Relaxed surfaces of LaMoO4 (P21/c)

Miller indices refer to the conventional cell with roughly a = 7.6 Å, b = 5.6 Å, c = 7.8 Å, beta = 101.0°. A slab's termination, or an adsorbate's site, needn't be the most stable one. Unless it was free, the lattice is the bulk crystal's, which may come from another functional.

A (010) slab (8 La, 8 Mo and 32 O atoms), relaxed in r2SCAN+U with the first 20 atoms held:
48
Lattice="7.5242 0 0 -1.5807 7.8019 0 0 0 26.6012" pbc="T T F"
O 6.699 2.262 9.952
O 1.284 0.468 10.263
Mo 0.049 6.202 10.642
La 3.544 7.069 10.559
Mo 0.839 2.301 10.72
La 4.334 3.168 10.803
O 0.493 4.369 11.098
O 5.908 6.163 11.41
O 2.304 2.604 11.982
O 1.212 6.727 12.026
O 4.731 1.075 12.093
O 3.639 5.197 12.137
O 0.035 1.639 12.709
O 5.45 3.433 13.02
La 1.609 4.634 13.316
Mo 5.104 5.501 13.399
Mo 5.894 1.6 13.477
La 2.4 0.733 13.56
O 4.66 7.334 13.855
O -0.755 5.54 14.167
O 4.72 1.036 6.556
O 3.657 5.314 6.635
O 0.014 1.568 7.331
O 5.488 3.39 7.708
Mo 5.774 1.613 7.806
Mo 4.992 5.525 7.814
O -0.661 5.759 7.808
La 1.67 4.711 7.956
La 2.236 0.674 8.129
O 4.649 7.331 8.406
O 4.384 1.295 9.171
O 1.978 2.815 9.208
O 1.559 6.558 9.196
O 3.898 4.962 9.27
O 2.043 2.84 14.85
O 4.384 1.244 14.922
O 3.966 4.985 14.909
O 1.559 6.506 14.95
O 1.294 0.472 15.713
La 3.706 7.127 15.989
La 4.27 3.089 16.162
O 6.602 2.043 16.312
Mo 0.948 2.277 16.306
Mo 0.167 6.189 16.313
O 0.452 4.412 16.412
O 5.925 6.235 16.786
O 2.281 2.488 17.485
O 1.218 6.765 17.565

A (010) slab (8 La, 8 Mo and 32 O atoms), relaxed in r2SCAN+U with the first 14 atoms held:
48
Lattice="7.5242 0 0 -1.5807 7.8019 0 0 0 26.6012" pbc="T T F"
O 4.72 1.036 6.546
O 3.657 5.314 6.625
O 0.014 1.568 7.321
O 5.488 3.39 7.698
Mo 5.774 1.613 7.796
Mo 4.992 5.525 7.804
O -0.661 5.759 7.798
La 1.67 4.711 7.947
La 2.236 0.674 8.119
O 4.649 7.331 8.396
O 4.384 1.295 9.161
O 1.978 2.815 9.198
O 1.559 6.558 9.186
O 3.898 4.962 9.26
O 6.679 2.163 10.018
O 1.299 0.472 10.284
Mo -0.036 6.296 10.585
La 3.549 7.124 10.581
Mo 0.804 2.389 10.686
La 4.466 3.184 10.836
O 0.474 4.378 10.841
O 5.814 6.015 11.409
O 2.401 2.684 11.81
O 1.361 6.724 11.868
O 4.795 1.152 12.084
O 3.645 5.19 12.27
O 0.184 1.932 12.652
La 1.488 4.654 13.171
La 2.537 0.748 13.339
O 5.402 3.471 13.43
Mo 5.138 5.536 13.42
Mo 6.047 1.599 13.572
O 4.71 7.417 13.812
O -0.665 5.739 13.904
O 2.232 2.924 14.67
O 4.411 1.233 14.842
O 1.65 6.535 14.773
O 4.097 5.174 15.046
O 1.498 0.533 15.529
O 6.728 2.027 15.818
La 4.376 3.161 15.952
La 3.69 7.206 16.002
Mo 1.082 2.332 16.053
O 0.464 4.465 16.132
Mo 0.292 6.271 16.151
O 6.108 6.42 16.704
O 2.294 2.582 17.325
O 1.438 6.753 17.387

A (010) slab (8 La, 8 Mo and 32 O atoms, net moment 2 μB), relaxed in r2SCAN+U with the first 14 atoms held:
48
Lattice="7.5242 0 0 -1.5807 7.8019 0 0 0 26.6012" pbc="T T F"
O 4.72 1.036 6.546
O 3.657 5.314 6.625
O 0.014 1.568 7.321
O 5.488 3.39 7.698
Mo 5.774 1.613 7.796
Mo 4.992 5.525 7.804
O -0.661 5.759 7.798
La 1.67 4.711 7.947
La 2.236 0.674 8.119
O 4.649 7.331 8.396
O 4.384 1.295 9.161
O 1.978 2.815 9.198
O 1.559 6.558 9.186
O 3.898 4.962 9.26
O 6.727 2.175 10.045
O 1.388 0.465 10.279
Mo 0.144 6.289 10.634
La 3.658 7.157 10.587
Mo 0.857 2.376 10.736
La 4.504 3.195 10.865
O 0.577 4.393 10.902
O 5.945 6.029 11.048
O 2.426 2.675 11.851
O 1.374 6.72 11.888
O 4.829 1.121 12.152
O 3.732 5.255 12.173
O 0.218 1.714 12.616
O 5.566 3.535 13.136
La 1.606 4.613 13.337
Mo 5.217 5.458 13.401
La 2.517 0.748 13.477
Mo 6.073 1.566 13.594
O -0.577 5.844 13.692
O 4.73 7.338 13.846
O 2.293 2.878 14.701
O 4.403 1.199 14.841
O 1.681 6.502 14.83
O 4.176 5.071 14.953
O 1.501 0.461 15.645
O 6.622 1.97 15.648
La 3.773 7.166 15.946
O 0.41 4.433 16.023
Mo 1.018 2.286 16.098
La 4.29 3.09 16.093
Mo 0.286 6.24 16.21
O 6.083 6.333 16.73
O 2.422 2.722 17.29
O 1.387 6.614 17.492

A (010) slab (8 La, 8 Mo and 32 O atoms), relaxed in r2SCAN+U with the first 14 atoms held:
48
Lattice="7.5242 0 0 -1.5807 7.8019 0 0 0 26.6012" pbc="T T F"
O 4.72 1.036 6.546
O 3.657 5.314 6.625
O 0.014 1.568 7.321
O 5.488 3.39 7.698
Mo 5.774 1.613 7.796
Mo 4.992 5.525 7.804
O -0.661 5.759 7.798
La 1.67 4.711 7.947
La 2.236 0.674 8.119
O 4.649 7.331 8.396
O 4.384 1.295 9.161
O 1.978 2.815 9.198
O 1.559 6.558 9.186
O 3.898 4.962 9.26
O 1.297 0.501 10.212
O 6.681 2.187 10.18
La 3.662 7.111 10.552
Mo 0.87 2.432 10.726
Mo 0.124 6.324 10.65
La 4.421 3.182 10.822
O 0.681 4.358 10.971
O 5.851 5.936 11.209
O 2.423 2.498 11.897
O 4.859 1.058 12.149
O 1.236 6.774 12.053
O 3.621 5.246 12.175
O 0.133 2.177 12.838
O 5.16 3.388 13.274
La 1.647 4.562 13.341
Mo 5.199 5.529 13.286
Mo 6.049 1.647 13.473
O 5.161 7.495 13.609
La 2.58 0.718 13.679
O -0.662 5.267 13.787
O 4.649 1.101 14.822
O 2.405 2.834 14.778
O 4.147 5.388 14.896
O 1.407 6.467 14.954
O 6.803 2.122 15.566
La 4.607 3.298 15.898
O 1.241 0.367 15.998
La 4.77 7.504 15.966
Mo 1.331 2.33 16.364
O 0.851 4.312 16.493
Mo 0.475 6.093 16.498
O 6.2 5.846 16.837
O 2.937 2.474 17.287
O 1.377 6.697 17.809
